Relaxed structures from a DFT study of S on O's site next to interstitial O in Ga2O3 (C2/m); on the O site with 3 Ga at 1.84 to 1.94 Å

They can include metastable forms, forms that only their symmetry keeps from distorting, and reference structures, such as a clean host or a free molecule. Many lattices were held, and may come from another functional. Learned potentials proposed many of the starting structures, and made any amorphous part.

A supercell with the defect (68 Ga, 102 O and 1 S atoms), relaxed in r2SCAN:
171
Lattice="-3.3507 -4.5598 -11.2842 -1.3888 -12.1593 5.641 -10.8679 6.0797 -5.6454" pbc="T T T"
Ga -13.517 1.536 -15.255
O -13.035 -4.554 -13.542
O -13.057 -1.512 -13.507
O -13.06 1.506 -13.477
Ga -10.124 -3.02 -13.005
Ga -10.167 0.003 -12.945
O -9.181 -4.556 -12.651
O -9.155 -1.505 -12.661
Ga -13.388 -6.08 -12.387
Ga -13.425 -3.028 -12.384
Ga -13.412 -0.007 -12.334
O -11.509 -6.08 -11.714
O -11.474 -2.958 -11.717
O -5.391 -4.563 -11.616
O -11.507 0.021 -11.646
O -13.553 -7.707 -11.028
O -13.551 -4.445 -11.034
O -7.44 -6.081 -10.927
O -7.432 -3.037 -10.926
O -13.563 -1.489 -10.94
Ga -11.608 -7.772 -10.43
Ga -11.61 -4.38 -10.438
Ga -11.678 -1.45 -10.25
Ga -11.687 -10.703 -10.237
Ga -5.55 -6.078 -10.237
Ga -5.535 -3.033 -10.229
Ga -11.667 1.543 -10.249
O -9.75 -7.612 -9.923
O -3.649 -6.068 -9.911
O -9.751 -4.547 -9.925
O -9.764 -1.502 -9.926
O -9.762 1.537 -9.92
Ga -8.76 -9.142 -9.62
Ga -8.761 -6.079 -9.626
Ga -8.759 -3.016 -9.625
Ga -8.768 0.016 -9.63
O -13.651 -6.078 -9.174
O -12.046 -12.194 -9.071
O -12.017 -9.171 -9.109
O -5.929 -7.596 -9.088
O -5.922 -4.562 -9.082
O -12.018 -2.982 -9.121
O -5.926 -1.528 -9.075
O -12.032 0.038 -9.081
O -12.039 3.029 -9.059
S -12.112 -6.075 -8.974
O -8.29 -9.127 -7.851
O -8.295 -3.032 -7.855
O -8.306 0.004 -7.858
O -8.294 -12.156 -7.844
O -8.335 -6.083 -7.843
Ga -5.427 -13.673 -7.283
Ga -5.442 -10.643 -7.306
Ga -11.589 -9.128 -7.32
Ga -5.447 -7.6 -7.319
Ga -5.458 -4.582 -7.314
Ga -11.6 -3.029 -7.33
Ga -5.437 -1.535 -7.309
Ga -11.564 0.002 -7.308
Ga -11.565 3.03 -7.289
O -4.458 -9.113 -7.054
O -4.425 -12.154 -7.026
O -10.566 -10.634 -7.023
O -4.452 -6.088 -7.016
O -10.53 -4.5 -6.956
O -4.501 -3.075 -6.958
O -10.576 -1.523 -7.036
O -10.566 1.517 -7.013
O -10.577 4.553 -7.006
O -10.523 -7.656 -6.948
Ga -11.415 -6.08 -6.832
Ga -8.643 -13.676 -6.682
Ga -8.657 -10.64 -6.682
Ga -8.622 -7.622 -6.677
Ga -8.63 -4.541 -6.689
Ga -8.668 -1.515 -6.702
Ga -8.661 1.523 -6.707
Ga -2.587 -3.081 -6.629
O -6.774 -13.688 -6.001
O -6.776 -10.629 -6.006
O -12.906 -9.111 -5.992
O -6.767 -7.593 -6
O -6.784 -4.581 -6.002
O -6.784 -1.524 -6.01
O -6.784 1.525 -6.011
O -12.97 -6.082 -5.897
O -8.82 -12.154 -5.287
O -8.811 -9.123 -5.276
O -8.85 -6.085 -5.283
O -2.705 -4.561 -5.271
O -8.824 -3.036 -5.297
O -8.837 0 -5.315
O -8.838 3.034 -5.292
O -2.727 -1.529 -5.221
Ga -6.943 -12.158 -4.584
Ga -6.916 -9.134 -4.588
Ga -6.936 -6.089 -4.608
Ga -6.946 -3.036 -4.615
Ga -6.951 -0.004 -4.633
Ga -6.944 3.023 -4.612
Ga -13.129 -7.601 -4.536
O -5.018 -15.18 -4.276
O -5.082 -12.158 -4.31
O -5.012 -9.133 -4.285
O -11.183 -7.577 -4.276
O -5.032 -6.088 -4.271
O -11.183 -4.592 -4.29
O -11.163 -1.524 -4.302
O -11.168 1.527 -4.289
O -5.054 -3.048 -4.24
O -5.062 -0.003 -4.242
Ga -3.997 -13.645 -3.963
Ga -3.996 -10.669 -3.969
Ga -10.164 -9.097 -3.992
Ga -4.029 -7.612 -3.98
Ga -4.046 -4.565 -3.977
Ga -10.184 -3.055 -4.023
Ga -4.068 -1.521 -3.95
Ga -10.173 0.001 -4.018
Ga -10.175 3.048 -3.994
Ga -10.15 -6.084 -3.94
O -7.305 -4.566 -3.463
O -7.304 -1.519 -3.468
O -7.306 1.511 -3.463
O -7.31 -10.631 -3.429
O -7.3 -7.598 -3.448
O -9.697 -3.058 -2.259
O -9.708 -9.105 -2.212
O -3.562 -7.587 -2.202
O -9.686 -6.098 -2.186
O -3.572 -4.55 -2.204
O -3.578 -1.517 -2.184
O -3.574 1.515 -2.187
O -3.753 -13.774 -2.106
O -3.757 -10.545 -2.109
Ga -6.817 -10.621 -1.664
Ga -6.855 -7.579 -1.669
Ga -6.784 -4.566 -1.715
Ga -6.81 -1.513 -1.714
O -5.819 -6.085 -1.385
O -11.971 -4.572 -1.399
O -5.831 -3.035 -1.372
O -5.878 -12.16 -1.327
O -5.884 -9.08 -1.32
Ga -3.914 -6.074 -1.056
Ga -10.076 -4.572 -1.077
Ga -3.975 -12.159 -1.044
Ga -3.969 -9.075 -0.996
Ga -10.068 -7.611 -1.024
Ga -3.92 -3.039 -1.039
Ga -3.92 0.003 -1.027
O -2.04 -9.125 -0.35
O -2.034 -6.077 -0.361
O -8.126 -4.634 -0.422
O -2.038 -3.04 -0.351
O -8.175 -7.606 -0.35
O -4.11 -10.633 0.417
O -4.092 -7.593 0.367
O -10.222 -6.102 0.361
O -4.088 -4.565 0.35
Ga -2.197 -7.6 1.039
Ga -2.205 -4.562 1.047
Ga -2.261 -10.633 1.114
O -6.436 -9.124 1.398
O -6.419 -6.093 1.365
Ga -5.45 -10.649 1.688
Ga -5.428 -7.612 1.674
O -2.553 -9.098 2.226
O -2.555 -6.083 2.198
O -2.594 -12.162 2.262
Ga -2.1 -12.169 4.016
